Relaxed crystal structures

AgBi3 (Im-3m), relaxed in r2SCAN+rVV10:
{"group": "Im-3m", "cell": {"a": 6.199}, "sites": [["Ag", "2a", 0, 0, 0], ["Bi", "6b", 0, 0.5, 0.5]]}

AgBi3 (Pnma), relaxed in r2SCAN+rVV10:
{"group": "Pnma", "cell": {"a": 9.491, "b": 4.427, "c": 10.83}, "sites": [["Ag", "4c", 0.0912, 0.25, 0.5253], ["Bi", "4c", 0.2746, 0.25, 0.8798], ["Bi", "4c", 0.3934, 0.25, 0.6086], ["Bi", "4c", 0.4447, 0.25, 0.2271]]}

AgBi3 (Cmce), relaxed in r2SCAN+rVV10:
{"group": "Cmce", "cell": {"a": 19.292, "b": 6.829, "c": 6.894}, "sites": [["Ag", "8d", 0.09, 0, 0], ["Bi", "8f", 0, 0.173, 0.3419], ["Bi", "16g", 0.1724, 0.3379, 0.1755]]}

AgBi3 (P21/m), relaxed in r2SCAN+rVV10:
{"group": "P2_1/m", "cell": {"a": 4.805, "b": 4.561, "c": 101.467, "beta": 89.82}, "sites": [["Ag", "2e", 0.8165, 0.25, 0.0001], ["Ag", "2e", 0.3107, 0.25, 0.015], ["Ag", "2e", 0.805, 0.25, 0.0303], ["Ag", "2e", 0.302, 0.25, 0.045], ["Ag", "2e", 0.795, 0.25, 0.0603], ["Ag", "2e", 0.3219, 0.25, 0.9849], ["Ag", "2e", 0.8269, 0.25, 0.9699], ["Ag", "2e", 0.3288, 0.25, 0.9546], ["Ag", "2e", 0.8289, 0.25, 0.9398], ["Bi", "2e", 0.1972, 0.25, 0.0832], ["Bi", "2e", 0.088, 0.25, 0.1137], ["Bi", "2e", 0.2085, 0.25, 0.1466], ["Bi", "2e", 0.1815, 0.25, 0.1772], ["Bi", "2e", 0.3078, 0.25, 0.2109], ["Bi", "2e", 0.2858, 0.25, 0.2413], ["Bi", "2e", 0.4135, 0.25, 0.2754], ["Bi", "2e", 0.3932, 0.25, 0.3057], ["Bi", "2e", 0.52, 0.25, 0.3398], ["Bi", "2e", 0.5001, 0.25, 0.3701], ["Bi", "2e", 0.6266, 0.25, 0.4043], ["Bi", "2e", 0.6067, 0.25, 0.4346], ["Bi", "2e", 0.7332, 0.25, 0.4687], ["Bi", "2e", 0.7134, 0.25, 0.499], ["Bi", "2e", 0.8399, 0.25, 0.5332], ["Bi", "2e", 0.8201, 0.25, 0.5635], ["Bi", "2e", 0.9466, 0.25, 0.5976], ["Bi", "2e", 0.9267, 0.25, 0.6279], ["Bi", "2e", 1.0533, 0.25, 0.6621], ["Bi", "2e", 1.0335, 0.25, 0.6924], ["Bi", "2e", 0.1599, 0.25, 0.7265], ["Bi", "2e", 0.1405, 0.25, 0.7568], ["Bi", "2e", 0.2655, 0.25, 0.7908], ["Bi", "2e", 0.2446, 0.25, 0.8211], ["Bi", "2e", 0.3639, 0.25, 0.8552], ["Bi", "2e", 0.3414, 0.25, 0.8856], ["Bi", "2e", 0.3536, 0.25, 0.9206]]}

AgBi3 (P-3m1), relaxed in r2SCAN+rVV10:
{"group": "P-3m1", "cell": {"a": 4.548, "c": 123.698}, "sites": [["Ag", "2d", "1/3", "2/3", 0.0039], ["Ag", "2c", 0, 0, 0.0114], ["Ag", "2d", "2/3", "1/3", 0.019], ["Ag", "2d", "1/3", "2/3", 0.0268], ["Ag", "2c", 0, 0, 0.0341], ["Ag", "2d", "2/3", "1/3", 0.0418], ["Ag", "2d", "1/3", "2/3", 0.05], ["Ag", "2c", 0, 0, 0.0568], ["Ag", "2d", "2/3", "1/3", 0.0642], ["Bi", "2d", "1/3", "2/3", 0.0771], ["Bi", "2c", 0, 0, 0.091], ["Bi", "2d", "2/3", "1/3", 0.1087], ["Bi", "2d", "1/3", "2/3", 0.1219], ["Bi", "2c", 0, 0, 0.1404], ["Bi", "2d", "2/3", "1/3", 0.1535], ["Bi", "2d", "1/3", "2/3", 0.1724], ["Bi", "2c", 0, 0, 0.1854], ["Bi", "2d", "2/3", "1/3", 0.2045], ["Bi", "2d", "1/3", "2/3", 0.2174], ["Bi", "2c", 0, 0, 0.2366], ["Bi", "2d", "2/3", "1/3", 0.2495], ["Bi", "2d", "1/3", "2/3", 0.2687], ["Bi", "2c", 0, 0, 0.2816], ["Bi", "2d", "2/3", "1/3", 0.3008], ["Bi", "2d", "1/3", "2/3", 0.3137], ["Bi", "2c", 0, 0, 0.3329], ["Bi", "2d", "2/3", "1/3", 0.3459], ["Bi", "2d", "1/3", "2/3", 0.365], ["Bi", "2c", 0, 0, 0.378], ["Bi", "2d", "2/3", "1/3", 0.3972], ["Bi", "2d", "1/3", "2/3", 0.4101], ["Bi", "2c", 0, 0, 0.4293], ["Bi", "2d", "2/3", "1/3", 0.4422], ["Bi", "2d", "1/3", "2/3", 0.4614], ["Bi", "2c", 0, 0, 0.4744], ["Bi", "2d", "2/3", "1/3", 0.4935]]}

AgBi3 (P-1), relaxed in r2SCAN+rVV10:
{"group": "P-1", "cell": {"a": 6.552, "b": 6.565, "c": 56.836, "alpha": 89.49, "beta": 90.33, "gamma": 92.24}, "sites": [["Ag", "2i", 0.2437, 0.2465, 0.0174], ["Ag", "2i", 0.453, 0.6514, 0.0174], ["Ag", "2i", 0.6496, 0.047, 0.0175], ["Ag", "2i", 0.8514, 0.4479, 0.0172], ["Ag", "2i", 0.055, 0.8507, 0.018], ["Ag", "2i", 0.7553, 0.7469, 0.0523], ["Ag", "2i", 0.9455, 0.1473, 0.0529], ["Ag", "2i", 0.1563, 0.5415, 0.0521], ["Ag", "2i", 0.3541, 0.9447, 0.054], ["Ag", "2i", 0.5474, 0.3491, 0.0508], ["Bi", "2i", 0.1369, 0.2038, 0.0999], ["Bi", "2i", 0.5661, 0.6317, 0.0991], ["Bi", "2i", 0.1131, 0.6506, 0.1566], ["Bi", "2i", 0.615, 0.1434, 0.1566], ["Bi", "2i", 0.1394, 0.1235, 0.2141], ["Bi", "2i", 0.6355, 0.6207, 0.2139], ["Bi", "2i", 0.1617, 0.596, 0.2716], ["Bi", "2i", 0.6612, 0.0954, 0.2716], ["Bi", "2i", 0.1876, 0.0677, 0.3291], ["Bi", "2i", 0.6872, 0.5683, 0.329], ["Bi", "2i", 0.2133, 0.5401, 0.3866], ["Bi", "2i", 0.7133, 0.0402, 0.3866], ["Bi", "2i", 0.2401, 0.0114, 0.4441], ["Bi", "2i", 0.74, 0.5116, 0.4441], ["Bi", "2i", 0.2668, 0.4827, 0.5017], ["Bi", "2i", 0.7668, 0.9829, 0.5016], ["Bi", "2i", 0.2936, 0.954, 0.5592], ["Bi", "2i", 0.7937, 0.4542, 0.5592], ["Bi", "2i", 0.3204, 0.4254, 0.6168], ["Bi", "2i", 0.8204, 0.9254, 0.6167], ["Bi", "2i", 0.3462, 0.8975, 0.6741], ["Bi", "2i", 0.8466, 0.3978, 0.6741], ["Bi", "2i", 0.3724, 0.3702, 0.7316], ["Bi", "2i", 0.8726, 0.8694, 0.7314], ["Bi", "2i", 0.3939, 0.8458, 0.7889], ["Bi", "2i", 0.898, 0.3418, 0.7891], ["Bi", "2i", 0.4209, 0.3247, 0.8455], ["Bi", "2i", 0.9179, 0.815, 0.8452], ["Bi", "2i", 0.3944, 0.8469, 0.9047], ["Bi", "2i", 0.9593, 0.2654, 0.9048]]}

AgBi3 (Pm), relaxed in r2SCAN+rVV10:
{"group": "Pm", "cell": {"a": 4.805, "b": 4.56, "c": 112.753, "beta": 89.85}, "sites": [["Ag", "1a", 0.8, 0, 0.0541], ["Ag", "1b", 0.1746, 0.5, 0.0541], ["Ag", "1a", 0.3047, 0, 0.0404], ["Ag", "1b", 0.6738, 0.5, 0.0407], ["Ag", "1a", 0.8062, 0, 0.0271], ["Ag", "1b", 0.175, 0.5, 0.027], ["Ag", "1a", 0.3095, 0, 0.0134], ["Ag", "1b", 0.678, 0.5, 0.0134], ["Ag", "1a", 0.8123, 0, 0.9999], ["Ag", "1b", 0.1799, 0.5, 0.9998], ["Ag", "1a", 0.3139, 0, 0.9863], ["Ag", "1b", 0.6813, 0.5, 0.9863], ["Ag", "1a", 0.8141, 0, 0.9728], ["Ag", "1b", 0.1825, 0.5, 0.9727], ["Ag", "1a", 0.3137, 0, 0.9591], ["Ag", "1b", 0.6833, 0.5, 0.9591], ["Ag", "1a", 0.8146, 0, 0.9457], ["Ag", "1b", 0.1869, 0.5, 0.9454], ["Ag", "1a", 0.3115, 0, 0.9321], ["Ag", "1b", 0.6936, 0.5, 0.9319], ["Bi", "1a", 0.2034, 0, 0.0748], ["Bi", "1b", 0.6511, 0.5, 0.0714], ["Bi", "1a", 0.102, 0, 0.1023], ["Bi", "1b", 0.6727, 0.5, 0.1028], ["Bi", "1a", 0.2201, 0, 0.1319], ["Bi", "1b", 0.6477, 0.5, 0.1302], ["Bi", "1b", 0.7658, 0.5, 0.1609], ["Bi", "1a", 0.1918, 0, 0.1594], ["Bi", "1a", 0.3161, 0, 0.1897], ["Bi", "1b", 0.7428, 0.5, 0.1882], ["Bi", "1b", 0.8669, 0.5, 0.2188], ["Bi", "1a", 0.2931, 0, 0.2171], ["Bi", "1a", 0.4198, 0, 0.2477], ["Bi", "1b", 0.8462, 0.5, 0.2461], ["Bi", "1b", -0.0283, 0.5, 0.2767], ["Bi", "1a", 0.3982, 0, 0.275], ["Bi", "1a", 0.5246, 0, 0.3057], ["Bi", "1b", -0.0488, 0.5, 0.304], ["Bi", "1b", 0.0772, 0.5, 0.3346], ["Bi", "1a", 0.5039, 0, 0.3329], ["Bi", "1a", 0.63, 0, 0.3636], ["Bi", "1b", 0.0567, 0.5, 0.3619], ["Bi", "1b", 0.1828, 0.5, 0.3926], ["Bi", "1a", 0.6096, 0, 0.3909], ["Bi", "1a", 0.7357, 0, 0.4216], ["Bi", "1b", 0.1625, 0.5, 0.4199], ["Bi", "1b", 0.2886, 0.5, 0.4506], ["Bi", "1a", 0.7154, 0, 0.4489], ["Bi", "1a", 0.8415, 0, 0.4796], ["Bi", "1b", 0.2684, 0.5, 0.4779], ["Bi", "1b", 0.3945, 0.5, 0.5086], ["Bi", "1a", 0.8213, 0, 0.5068], ["Bi", "1a", -0.0525, 0, 0.5375], ["Bi", "1b", 0.3743, 0.5, 0.5358], ["Bi", "1b", 0.5005, 0.5, 0.5665], ["Bi", "1a", -0.0727, 0, 0.5648], ["Bi", "1a", 0.0534, 0, 0.5955], ["Bi", "1b", 0.4802, 0.5, 0.5938], ["Bi", "1b", 0.6065, 0.5, 0.6245], ["Bi", "1a", 0.0333, 0, 0.6228], ["Bi", "1a", 0.1596, 0, 0.6535], ["Bi", "1b", 0.5863, 0.5, 0.6518], ["Bi", "1b", 0.7126, 0.5, 0.6825], ["Bi", "1a", 0.1393, 0, 0.6808], ["Bi", "1a", 0.2661, 0, 0.7114], ["Bi", "1b", 0.6927, 0.5, 0.7097], ["Bi", "1b", 0.8186, 0.5, 0.7404], ["Bi", "1a", 0.2451, 0, 0.7387], ["Bi", "1a", 0.3727, 0, 0.7694], ["Bi", "1b", 0.799, 0.5, 0.7677], ["Bi", "1b", -0.0754, 0.5, 0.7982], ["Bi", "1a", 0.3513, 0, 0.7967], ["Bi", "1a", 0.4765, 0, 0.8272], ["Bi", "1b", -0.0975, 0.5, 0.8255], ["Bi", "1b", 0.0328, 0.5, 0.856], ["Bi", "1a", 0.4616, 0, 0.8546], ["Bi", "1a", 0.5666, 0, 0.8847], ["Bi", "1b", -0.0065, 0.5, 0.8832], ["Bi", "1a", 0.7203, 0, 0.912], ["Bi", "1b", 0.1786, 0.5, 0.9146]]}

AgBi3 (P3m1), relaxed in r2SCAN+rVV10:
{"group": "P3m1", "cell": {"a": 4.543, "c": 138.302}, "sites": [["Bi", "1a", 0, 0, 0], ["Ag", "1b", "1/3", "2/3", 0.0081], ["Ag", "1c", "2/3", "1/3", 0.0144], ["Ag", "1a", 0, 0, 0.0217], ["Ag", "1b", "1/3", "2/3", 0.0286], ["Ag", "1c", "2/3", "1/3", 0.0351], ["Ag", "1a", 0, 0, 0.042], ["Ag", "1b", "1/3", "2/3", 0.0489], ["Ag", "1c", "2/3", "1/3", 0.0557], ["Ag", "1a", 0, 0, 0.0625], ["Ag", "1b", "1/3", "2/3", 0.0694], ["Ag", "1c", "2/3", "1/3", 0.0762], ["Ag", "1a", 0, 0, 0.083], ["Ag", "1b", "1/3", "2/3", 0.0899], ["Ag", "1c", "2/3", "1/3", 0.0966], ["Ag", "1a", 0, 0, 0.1034], ["Ag", "1b", "1/3", "2/3", 0.1104], ["Ag", "1c", "2/3", "1/3", 0.117], ["Ag", "1a", 0, 0, 0.1238], ["Ag", "1b", "1/3", "2/3", 0.131], ["Ag", "1c", "2/3", "1/3", 0.1374], ["Bi", "1a", 0, 0, 0.1457], ["Bi", "1b", "1/3", "2/3", 0.1631], ["Bi", "1c", "2/3", "1/3", 0.175], ["Bi", "1a", 0, 0, 0.1921], ["Bi", "1b", "1/3", "2/3", 0.2038], ["Bi", "1c", "2/3", "1/3", 0.221], ["Bi", "1a", 0, 0, 0.2327], ["Bi", "1b", "1/3", "2/3", 0.2498], ["Bi", "1c", "2/3", "1/3", 0.2614], ["Bi", "1a", 0, 0, 0.2786], ["Bi", "1b", "1/3", "2/3", 0.2902], ["Bi", "1c", "2/3", "1/3", 0.3074], ["Bi", "1a", 0, 0, 0.319], ["Bi", "1b", "1/3", "2/3", 0.3362], ["Bi", "1c", "2/3", "1/3", 0.3478], ["Bi", "1a", 0, 0, 0.365], ["Bi", "1b", "1/3", "2/3", 0.3766], ["Bi", "1c", "2/3", "1/3", 0.3938], ["Bi", "1a", 0, 0, 0.4053], ["Bi", "1b", "1/3", "2/3", 0.4225], ["Bi", "1c", "2/3", "1/3", 0.4341], ["Bi", "1a", 0, 0, 0.4513], ["Bi", "1b", "1/3", "2/3", 0.4629], ["Bi", "1c", "2/3", "1/3", 0.4801], ["Bi", "1a", 0, 0, 0.4917], ["Bi", "1b", "1/3", "2/3", 0.5089], ["Bi", "1c", "2/3", "1/3", 0.5205], ["Bi", "1a", 0, 0, 0.5377], ["Bi", "1b", "1/3", "2/3", 0.5493], ["Bi", "1c", "2/3", "1/3", 0.5665], ["Bi", "1a", 0, 0, 0.578], ["Bi", "1b", "1/3", "2/3", 0.5952], ["Bi", "1c", "2/3", "1/3", 0.6068], ["Bi", "1a", 0, 0, 0.624], ["Bi", "1b", "1/3", "2/3", 0.6356], ["Bi", "1c", "2/3", "1/3", 0.6528], ["Bi", "1a", 0, 0, 0.6644], ["Bi", "1b", "1/3", "2/3", 0.6816], ["Bi", "1c", "2/3", "1/3", 0.6932], ["Bi", "1a", 0, 0, 0.7104], ["Bi", "1b", "1/3", "2/3", 0.722], ["Bi", "1c", "2/3", "1/3", 0.7392], ["Bi", "1a", 0, 0, 0.7507], ["Bi", "1b", "1/3", "2/3", 0.7679], ["Bi", "1c", "2/3", "1/3", 0.7795], ["Bi", "1a", 0, 0, 0.7967], ["Bi", "1b", "1/3", "2/3", 0.8083], ["Bi", "1c", "2/3", "1/3", 0.8255], ["Bi", "1a", 0, 0, 0.8371], ["Bi", "1b", "1/3", "2/3", 0.8543], ["Bi", "1c", "2/3", "1/3", 0.8659], ["Bi", "1a", 0, 0, 0.8831], ["Bi", "1b", "1/3", "2/3", 0.8947], ["Bi", "1c", "2/3", "1/3", 0.9118], ["Bi", "1a", 0, 0, 0.9234], ["Bi", "1b", "1/3", "2/3", 0.9406], ["Bi", "1c", "2/3", "1/3", 0.9522], ["Bi", "1a", 0, 0, 0.9693], ["Bi", "1b", "1/3", "2/3", 0.9812]]}

AgBi3 (P-1), relaxed in r2SCAN+rVV10:
{"group": "P-1", "cell": {"a": 4.557, "b": 4.824, "c": 67.313, "alpha": 90.38, "beta": 88.19, "gamma": 90.03}, "sites": [["Ag", "2i", 0.2234, 0.0643, 0.0561], ["Ag", "2i", 0.2341, 0.5686, 0.0336], ["Ag", "2i", 0.2447, 0.0669, 0.0113], ["Ag", "2i", 0.2555, 0.5671, 0.9885], ["Ag", "2i", 0.2661, 0.0633, 0.966], ["Ag", "2i", 0.2765, 0.5532, 0.9432], ["Bi", "2i", 0.0117, 0.9853, 0.4771], ["Bi", "2i", 0.0372, 0.1084, 0.4261], ["Bi", "2i", 0.0606, 0.0784, 0.3802], ["Bi", "2i", 0.086, 0.202, 0.3293], ["Bi", "2i", 0.1092, 0.1707, 0.2833], ["Bi", "2i", 0.1341, 0.2927, 0.2327], ["Bi", "2i", 0.1574, 0.2654, 0.1865], ["Bi", "2i", 0.1816, 0.3709, 0.1367], ["Bi", "2i", 0.2068, 0.4632, 0.0903], ["Bi", "2i", 0.2919, 0.0581, 0.9146], ["Bi", "2i", 0.3189, 0.2039, 0.8616], ["Bi", "2i", 0.3417, 0.1604, 0.8159], ["Bi", "2i", 0.3667, 0.2838, 0.7649], ["Bi", "2i", 0.3899, 0.2535, 0.719], ["Bi", "2i", 0.415, 0.3742, 0.6682], ["Bi", "2i", 0.4385, 0.3456, 0.6223], ["Bi", "2i", 0.4638, 0.4675, 0.5714], ["Bi", "2i", 0.4873, 0.4388, 0.5255]]}
